Li2SnI6 (R-3)

This crystal was built from Na2HfI6 (R-3; itself a constructed crystal) by replacing Na by Li, then replacing Hf by Sn.

How was it computed?
HSE06+D3: hybrid DFT (VASP), gave the structure
r2SCAN+D3(BJ): meta-GGA DFT (our DFT code), relaxed for itself
r2SCAN+rVV10+SOC: meta-GGA DFT (our DFT code), relaxed for itself

Computing times, on virtual CPUs of a shared AMD EPYC server
Method | k-points | One run
HSE06+D3 (VASP) | 2×2×2 | not given
r2SCAN+D3(BJ) (our DFT code) | 4×4×4 | 60 s on 1 CPU
r2SCAN+rVV10+SOC (our DFT code) | 4×4×4 | 39 s on 2 CPUs
RS-DDH (our DFT code) | 3×3×3 | 37 s on 2 CPUs
One run is the wall time to compute the 9-atom cell from scratch, at fixed geometry with those k-points, plus any analysis of its bands, orbitals and charges, which differs between methods. One run of RS-DDH (our DFT code) leaves out the run for its permittivity. Semilocal runs correct the energies, forces and stresses of HSE06+D3 (VASP) for a coarse k-mesh, and a single run's time leaves them out.

The formation energy's elemental references include the I2 molecule. HSE06+D3 (VASP): In tests on layered crystals, this functional mostly had a layer's own lattice within 1%, but put the layers 2 to 3% too far apart. The HSE06+D3 k-mesh is coarse, which can put its gap about 0.05 eV off.

Where are the atoms?
The crystal is trigonal (R-3). Its primitive cell in extended XYZ format, in Å:
9
Lattice="3.6217 2.091 6.9943 -3.6217 2.091 6.9943 0 -4.182 6.9943" pbc="T T T"
Li 0 0 14
Li 0 0 6.983
I -1.286 -2.074 12.328
I 1.286 2.074 8.655
I -1.153 2.151 12.328
I 1.153 -2.151 8.655
I 2.439 -0.077 12.328
I -2.439 0.077 8.655
Sn 0 0 0

What does the calculation predict?
Band gap (eV): HSE06+D3 gives 1.94, r2SCAN+D3(BJ) gives 1.27, r2SCAN+rVV10+SOC gives 0.97
Formation energy (eV/atom): r2SCAN+D3(BJ) gives −1.088, r2SCAN+rVV10+SOC gives −1.099
Volume per atom (Å³): HSE06+D3 gives 35.31, r2SCAN+D3(BJ) gives 34.34, r2SCAN+rVV10+SOC gives 34.24
Harmonic-mean electron mass (m_e): r2SCAN+D3(BJ) gives 1.231, r2SCAN+rVV10+SOC gives 1.300

The machine-learned potential PET-OMAD-S+D3(BJ) disagrees on the volume per atom, giving 30.23 Å³. Local-orbital LDA in the program SIESTA disagrees on the volume per atom, giving 31.21 Å³.

What is known of its stability?
At 0 K, HSE06+D3 finds no imaginary vibration at the zone centre.